Crystal record: In3Br2I (P-6m2)

This crystal was modelled from Tl3Br2I (P-6m2; itself a randomly generated crystal) by replacing Tl by In.

How was it computed?
Structure relaxed by PBEsol in the program VASP. Also run on that structure: the hybrid HSE06@PBE (GPAW) and MS2 (GPAW). Relaxed separately: the machine-learned potential SevenNet-0.

Computing times, on virtual CPUs of a shared server
Method | k-points | One run
PBEsol (VASP) | 6×6×2 | not given
MS2 (GPAW) | 6×6×2 | 97 s on 2 CPUs
HSE06@PBE (GPAW) | 4×4×1 | 34 s on 2 CPUs
SevenNet-0 | n/a | under 1 s on 1 CPU
One run is the wall time to compute the 6-atom cell from scratch, at fixed geometry with those k-points, plus any analysis of its bands, orbitals and charges, which differs between methods.

Spin-orbit coupling is left out of the properties listed below, though the crystal holds I. The formation energy's elemental references include the Br2 molecule and the I2 molecule.

Where are the atoms?
The crystal is hexagonal, P-6m2 (No. 187), with a = 4.449 Å, c = 12.449 Å. Its sites are Br 2h (1/3, 2/3, 0.3379); I 1a (0, 0, 0); In 2i (2/3, 1/3, 0.1789), 1f (2/3, 1/3, 1/2).

What is known of its stability?
At 0 K, PBEsol finds no imaginary vibration at the zone centre, though SevenNet-0 finds a vibration that is very soft or unstable.

What does the calculation predict?
Band gap (eV): PBEsol gives 0.72, HSE06@PBE gives 1.24, MS2 gives 0.92
Formation energy (eV/atom): PBEsol gives −0.620, SevenNet-0 gives −0.693
Volume per atom (Å³): PBEsol gives 35.56, SevenNet-0 gives 39.37
Bulk modulus (GPa): PBEsol gives 18, SevenNet-0 gives 12
Harmonic-mean electron mass (m_e): PBEsol gives 0.150
Harmonic-mean hole mass (m_e): PBEsol gives 0.17
Shear modulus (GPa): PBEsol gives 5, SevenNet-0 gives 4
Debye temperature from elasticity (K): PBEsol gives 99, SevenNet-0 gives 89
Highest TO phonon at Γ (cm⁻¹): PBEsol gives 116, SevenNet-0 gives 95

In PBEsol the gap is direct; the valence edge is mainly In s, Br p and I p; the conduction edge is mainly In p.